Relaxed surfaces of RhPPb (P4/nmm)

Miller indices refer to the conventional cell with roughly a = 4.0 Å, c = 7.2 Å. A slab's termination, or an adsorbate's site, needn't be the most stable one. Unless it was free, the lattice is the bulk crystal's, which may come from another functional.

A (001) slab (2 P, 2 Pb and 2 Rh atoms), relaxed in RPBE:
6
Lattice="4.1967 0 0 0 4.1967 0 0 0 19.3768" pbc="T T F"
Pb 1.049 1.049 7.385
P 3.148 3.148 8.489
Rh 3.148 1.049 9.688
Rh 1.049 3.148 9.688
P 1.049 1.049 10.888
Pb 3.148 3.148 11.991

A (001) slab with C added as an adsorbate (1 C, 4 P, 4 Pb and 4 Rh atoms), relaxed in RPBE with the first 8 atoms held:
13
Lattice="4.1967 4.1967 0 -4.1967 4.1967 0 0 0 19.3768" pbc="T T F"
Pb 1.049 1.049 6.135
Pb 1.049 5.246 6.135
P -1.049 3.148 7.239
P 3.148 3.148 7.239
Rh -1.049 1.049 8.438
Rh -3.148 3.148 8.438
Rh 1.049 3.148 8.438
Rh -1.049 5.246 8.438
P 1.058 5.255 9.619
P 1.088 1.088 9.661
Pb -1.044 3.153 10.919
Pb 3.33 3.33 11.05
C 0.853 0.853 11.328

A (001) slab with C added as an adsorbate (1 C, 4 P, 4 Pb and 4 Rh atoms), relaxed in RPBE with the first 8 atoms held:
13
Lattice="4.1967 4.1967 0 -4.1967 4.1967 0 0 0 19.3768" pbc="T T F"
Pb 1.049 1.049 6.135
Pb 1.049 5.246 6.135
P -1.049 3.148 7.239
P 3.148 3.148 7.239
Rh -1.049 1.049 8.438
Rh -3.148 3.148 8.438
Rh 1.049 3.148 8.438
Rh -1.049 5.246 8.438
P -3.104 5.246 9.635
P 1.053 5.246 9.614
Pb -0.822 3.051 11.008
Pb -0.822 7.441 11.008
C 0.605 1.049 11.271

A (001) slab with C added as an adsorbate (1 C, 4 P, 4 Pb and 4 Rh atoms), relaxed in RPBE with the first 8 atoms held:
13
Lattice="4.1967 4.1967 0 -4.1967 4.1967 0 0 0 19.3768" pbc="T T F"
Pb 1.049 1.049 6.135
Pb 1.049 5.246 6.135
P -1.049 3.148 7.239
P 3.148 3.148 7.239
Rh -1.049 1.049 8.438
Rh -3.148 3.148 8.438
Rh 1.049 3.148 8.438
Rh -1.049 5.246 8.438
P 1.049 5.246 9.63
P 1.049 1.049 9.654
Pb -1.049 3.148 10.939
Pb 3.148 3.148 10.939
C 1.049 1.049 11.351

A (001) slab with CH3 added as an adsorbate (1 C, 3 H, 4 P, 4 Pb and 4 Rh atoms), relaxed in RPBE with the first 8 atoms held:
16
Lattice="4.1967 4.1967 0 -4.1967 4.1967 0 0 0 19.3768" pbc="T T F"
Pb 1.049 1.049 6.135
Pb 1.049 5.246 6.135
P -1.049 3.148 7.239
P 3.148 3.148 7.239
Rh -1.049 1.049 8.438
Rh -3.148 3.148 8.438
Rh 1.049 3.148 8.438
Rh -1.049 5.246 8.438
P -3.133 5.237 9.585
P 1.035 5.237 9.585
Pb -1.049 3.016 10.742
Pb -1.049 6.507 11.486
H -1.049 4.196 13.587
C -1.049 5.294 13.582
H -1.944 5.65 14.117
H -0.155 5.65 14.117

A (001) slab with CH3 added as an adsorbate (1 C, 3 H, 4 P, 4 Pb and 4 Rh atoms), relaxed in RPBE with the first 8 atoms held:
16
Lattice="4.1967 4.1967 0 -4.1967 4.1967 0 0 0 19.3768" pbc="T T F"
Pb 1.049 1.049 6.135
Pb 1.049 5.246 6.135
P -1.049 3.148 7.239
P 3.148 3.148 7.239
Rh -1.049 1.049 8.438
Rh -3.148 3.148 8.438
Rh 1.049 3.148 8.438
Rh -1.049 5.246 8.438
P 1.055 5.252 9.54
P 1.049 1.048 9.563
Pb -1.08 3.107 10.835
Pb -3.885 4.498 12.205
H -1.849 6.515 12.906
C -2.49 5.884 13.534
H 1.074 2.322 14.17
H -1.867 5.247 14.179

A (001) slab with CH3 added as an adsorbate (1 C, 3 H, 4 P, 4 Pb and 4 Rh atoms), relaxed in RPBE with the first 8 atoms held:
16
Lattice="4.1967 4.1967 0 -4.1967 4.1967 0 0 0 19.3768" pbc="T T F"
Pb 1.049 1.049 6.135
Pb 1.049 5.246 6.135
P -1.049 3.148 7.239
P 3.148 3.148 7.239
Rh -1.049 1.049 8.438
Rh -3.148 3.148 8.438
Rh 1.049 3.148 8.438
Rh -1.049 5.246 8.438
P 1.023 1.049 9.593
P 1.087 5.246 9.558
Pb -1.005 3.546 11.016
Pb -1.005 6.946 11.016
C -0.816 5.246 13.206
H -0.27 4.366 13.582
H -1.831 5.246 13.628
H -0.27 6.126 13.582

A (001) slab (4 P, 4 Pb and 4 Rh atoms), relaxed in RPBE with the first 8 atoms held:
12
Lattice="4.1967 4.1967 0 -4.1967 4.1967 0 0 0 19.3768" pbc="T T F"
Pb 1.049 1.049 6.135
Pb 1.049 5.246 6.135
P -1.049 3.148 7.239
P 3.148 3.148 7.239
Rh -1.049 1.049 8.438
Rh -3.148 3.148 8.438
Rh 1.049 3.148 8.438
Rh -1.049 5.246 8.438
P 1.048 1.049 9.625
P 1.05 5.246 9.625
Pb -1.049 3.146 10.742
Pb -1.049 7.338 10.745
